Relaxed structures: Fm-3m ZrC(100) on P-3m1 NiTe2(0001)

8 cells of ZrC(100) on 7 of NiTe2(0001), with [01-1] along [1-100]; the film is strained by +1.2% and +0.2% in the plane and −0.1% along its normal. The learned potential PET-MAD placed the film on the substrate, for up to three pairs of terminations. DFT then relaxed up to 6 Å on each side of the interface, with the rest of the substrate held and the rest of the film rigid, and the same atoms of each slab alone.

The interface (40 C, 21 Ni, 42 Te and 40 Zr atoms), relaxed in r2SCAN+rVV10:
143
Lattice="0 6.6667 0 -13.4716 -3.3334 0 0 0 38.4" pbc="T T F"
Te -11.547 -2.228 6.657
Te -9.623 1.106 6.657
Te -5.774 1.106 6.657
Te -1.925 1.106 6.657
Te -7.698 4.439 6.657
Te -3.849 4.439 6.657
Te 0 4.439 6.657
Ni -11.546 -0.007 7.984
Ni -7.697 -0.007 7.984
Ni -3.848 -0.007 7.984
Ni -9.622 3.326 7.984
Ni -5.773 3.326 7.984
Ni -1.924 3.326 7.984
Ni 0.001 6.659 7.984
Te -9.624 -1.116 9.262
Te -5.775 -1.116 9.262
Te -11.548 2.217 9.262
Te -7.699 2.217 9.262
Te -3.85 2.217 9.262
Te -0.001 2.217 9.262
Te -1.926 5.55 9.262
Te -11.547 -2.222 11.996
Te -9.623 1.111 11.996
Te -5.774 1.111 11.996
Te -1.925 1.111 11.996
Te -7.698 4.444 11.996
Te -3.849 4.444 11.996
Te 0 4.444 11.996
Ni -11.547 0 13.299
Ni -7.698 0 13.299
Ni -3.849 0 13.299
Ni 0 0 13.299
Ni -9.623 3.333 13.299
Ni -5.774 3.333 13.299
Ni -1.925 3.333 13.299
Te -9.623 -1.111 14.601
Te -5.774 -1.111 14.601
Te -11.547 2.222 14.601
Te -7.698 2.222 14.601
Te -3.849 2.222 14.601
Te 0 2.222 14.601
Te -1.925 5.556 14.601
Te -11.585 -2.252 17.295
Te -13.442 0.903 17.284
Te -5.725 1.082 17.298
Te -1.92 1.073 17.259
Te -3.873 4.239 17.285
Te -9.532 1.021 17.355
Te -7.778 4.358 17.354
Ni -3.825 -0.131 18.434
Ni -0.013 6.534 18.431
Ni -7.652 -0.079 18.606
Ni -9.659 3.253 18.603
Ni -11.527 -0.078 18.658
Ni -1.922 3.232 18.668
Ni -5.789 3.257 18.655
Te -1.917 5.538 19.737
Te -5.708 -1.129 19.799
Te -11.601 2.205 19.798
Te -9.682 -1.189 20.084
Te -7.63 2.146 20.081
Te -3.809 2.079 20.168
Te -0.031 2.077 20.168
C -10.347 -1.326 22.401
C -6.949 2.009 22.402
C -3.581 2.011 22.416
C -0.242 2.011 22.417
C -6.979 -1.322 22.492
Zr -5.287 0.318 22.492
Zr -1.912 0.311 22.488
Zr -12.006 0.393 22.461
Zr -8.64 0.362 22.493
C -10.316 2.011 22.491
Zr -12.009 3.652 22.491
Zr -8.656 3.694 22.494
Zr -5.292 3.726 22.462
Zr -1.913 3.733 22.459
C -3.606 5.346 22.491
C -0.219 5.347 22.49
C -12.017 0.346 24.713
C -8.653 0.351 24.728
C -5.283 0.359 24.722
C -1.913 0.356 24.72
C -12.013 3.692 24.723
C -8.643 3.685 24.728
C -5.281 3.679 24.713
C -1.913 3.683 24.707
Zr -10.336 -1.314 24.774
Zr -6.969 -1.321 24.777
Zr -10.328 2.013 24.777
Zr -6.96 2.019 24.774
Zr -3.598 2.019 24.761
Zr -0.227 2.019 24.761
Zr -3.597 5.343 24.775
Zr -0.227 5.343 24.775
C -10.332 -1.318 27.095
C -6.964 -1.318 27.095
Zr -12.016 0.349 27.095
Zr -8.648 0.349 27.095
Zr -5.28 0.349 27.095
Zr -1.912 0.349 27.095
C -10.332 2.015 27.095
C -6.964 2.015 27.095
C -3.596 2.015 27.095
C -0.228 2.015 27.095
Zr -12.016 3.682 27.095
Zr -8.648 3.682 27.095
Zr -5.28 3.682 27.095
Zr -1.912 3.682 27.095
C -3.596 5.349 27.095
C -0.228 5.349 27.095
Zr -10.333 -1.317 29.409
Zr -6.965 -1.317 29.409
C -12.019 0.347 29.446
C -8.652 0.347 29.446
C -5.284 0.347 29.446
C -1.916 0.347 29.446
Zr -10.333 2.017 29.409
Zr -6.965 2.017 29.409
Zr -3.598 2.017 29.409
Zr -0.23 2.017 29.409
C -12.019 3.68 29.446
C -8.652 3.68 29.446
C -5.284 3.68 29.446
C -1.916 3.68 29.446
Zr -3.598 5.35 29.409
Zr -0.23 5.35 29.409
Zr -12.019 0.348 31.693
Zr -8.651 0.348 31.693
Zr -5.283 0.348 31.693
Zr -1.915 0.348 31.693
Zr -12.019 3.681 31.693
Zr -8.651 3.681 31.693
Zr -5.283 3.681 31.693
Zr -1.915 3.681 31.693
C -10.334 -1.322 31.766
C -6.966 -1.322 31.766
C -10.334 2.012 31.766
C -6.966 2.012 31.766
C -3.598 2.012 31.766
C -0.23 2.012 31.766
C -3.598 5.345 31.766
C -0.23 5.345 31.766

The strained slab of Fm-3m ZrC(100) alone (40 C and 40 Zr atoms), relaxed in r2SCAN+rVV10:
80
Lattice="0 6.6667 0 -13.4716 -3.3334 0 0 0 22.4" pbc="T T F"
C -10.332 -1.356 6.534
C -6.964 -1.356 6.534
C -10.332 1.977 6.534
C -6.964 1.977 6.534
C -3.596 1.977 6.534
C -0.228 1.977 6.534
C -3.596 5.31 6.534
C -0.228 5.31 6.534
Zr -12.016 0.312 6.594
Zr -8.648 0.312 6.594
Zr -5.28 0.312 6.594
Zr -1.912 0.312 6.594
Zr -12.016 3.645 6.594
Zr -8.648 3.645 6.594
Zr -5.28 3.645 6.594
Zr -1.912 3.645 6.594
C -12.016 0.312 8.837
C -8.648 0.312 8.837
C -5.28 0.312 8.837
C -1.912 0.312 8.837
C -12.016 3.645 8.837
C -8.648 3.645 8.837
C -5.28 3.645 8.837
C -1.912 3.645 8.837
Zr -10.332 -1.354 8.869
Zr -6.964 -1.354 8.869
Zr -10.332 1.979 8.869
Zr -6.964 1.979 8.869
Zr -3.596 1.979 8.869
Zr -0.228 1.979 8.869
Zr -3.596 5.312 8.869
Zr -0.228 5.312 8.869
C -10.332 -1.354 11.201
C -6.964 -1.354 11.201
Zr -12.015 0.312 11.201
Zr -8.648 0.312 11.201
Zr -5.28 0.312 11.201
Zr -1.912 0.312 11.201
C -10.332 1.979 11.201
C -6.964 1.979 11.201
C -3.596 1.979 11.201
C -0.228 1.979 11.201
Zr -12.015 3.646 11.201
Zr -8.648 3.646 11.201
Zr -5.28 3.646 11.201
Zr -1.912 3.646 11.201
C -3.596 5.312 11.201
C -0.228 5.312 11.201
Zr -10.333 -1.353 13.516
Zr -6.965 -1.353 13.516
Zr -10.333 1.98 13.516
Zr -6.965 1.98 13.516
Zr -3.597 1.98 13.516
Zr -0.229 1.98 13.516
Zr -3.597 5.314 13.516
Zr -0.229 5.314 13.516
C -12.019 0.31 13.552
C -8.651 0.31 13.552
C -5.283 0.31 13.552
C -1.915 0.31 13.552
C -12.019 3.644 13.552
C -8.651 3.644 13.552
C -5.283 3.644 13.552
C -1.915 3.644 13.552
Zr -12.018 0.312 15.8
Zr -8.65 0.312 15.8
Zr -5.283 0.312 15.8
Zr -1.915 0.312 15.8
Zr -12.018 3.645 15.8
Zr -8.65 3.645 15.8
Zr -5.283 3.645 15.8
Zr -1.915 3.645 15.8
C -10.333 -1.358 15.873
C -6.965 -1.358 15.873
C -10.333 1.975 15.873
C -6.965 1.975 15.873
C -3.597 1.975 15.873
C -0.229 1.976 15.873
C -3.597 5.309 15.873
C -0.229 5.309 15.873
